Relaxed crystal structures

WMoSe4 (P-6m2), relaxed in rev-vdW-DF2:
{"group": "P-6m2", "cell": {"a": 3.302, "c": 13.064}, "sites": [["Mo", "1c", "1/3", "2/3", 0], ["W", "1f", "2/3", "1/3", 0.5], ["Se", "2i", "2/3", "1/3", 0.1284], ["Se", "2h", "1/3", "2/3", 0.371]]}

WMoSe3S (P3m1), relaxed in rev-vdW-DF2:
{"group": "P3m1", "cell": {"a": 3.268, "c": 12.883}, "sites": [["Mo", "1b", "1/3", "2/3", 0], ["W", "1c", "2/3", "1/3", 0.51], ["Se", "1c", "2/3", "1/3", 0.132], ["Se", "1b", "1/3", "2/3", 0.3782], ["Se", "1b", "1/3", "2/3", 0.6418], ["S", "1c", "2/3", "1/3", 0.8818]]}

WMoSe2S2 (P-6m2), relaxed in rev-vdW-DF2:
{"group": "P-6m2", "cell": {"a": 3.235, "c": 12.714}, "sites": [["Mo", "1c", "1/3", "2/3", 0], ["W", "1f", "2/3", "1/3", 0.5], ["S", "2i", "2/3", "1/3", 0.1218], ["Se", "2h", "1/3", "2/3", 0.3654]]}

WMoTe2Se2 (P-6m2), relaxed in rev-vdW-DF2:
{"group": "P-6m2", "cell": {"a": 3.412, "c": 13.62}, "sites": [["Mo", "1c", "1/3", "2/3", 0], ["W", "1f", "2/3", "1/3", 0.5], ["Te", "2i", "2/3", "1/3", 0.1367], ["Se", "2h", "1/3", "2/3", 0.3791]]}

WMoSe4 (P-6m2), relaxed in rev-vdW-DF2:
{"group": "P-6m2", "cell": {"a": 3.307, "c": 13.23}, "sites": [["Mo", "1a", 0, 0, 0], ["W", "1b", 0, 0, 0.5], ["Se", "2i", "2/3", "1/3", 0.1266], ["Se", "2h", "1/3", "2/3", 0.3728]]}

MoSiSe2S2 (P3m1), relaxed in rev-vdW-DF2:
{"group": "P3m1", "cell": {"a": 3.3, "c": 12.386}, "sites": [["Mo", "1b", "1/3", "2/3", 0], ["Si", "1c", "2/3", "1/3", 0.4958], ["Se", "1c", "2/3", "1/3", 0.1354], ["Se", "1c", "2/3", "1/3", 0.8647], ["S", "1b", "1/3", "2/3", 0.3887], ["S", "1a", 0, 0, 0.6028]]}

WMoSe4 (Pmma), relaxed in rev-vdW-DF2:
{"group": "Pmma", "cell": {"a": 13.062, "b": 3.303, "c": 5.721}, "sites": [["Mo", "2e", 0.25, 0, 0.3323], ["W", "2f", 0.25, 0.5, 0.8343], ["Se", "4i", 0.1214, 0, 0.6664], ["Se", "4j", 0.1213, 0.5, 0.1666]]}
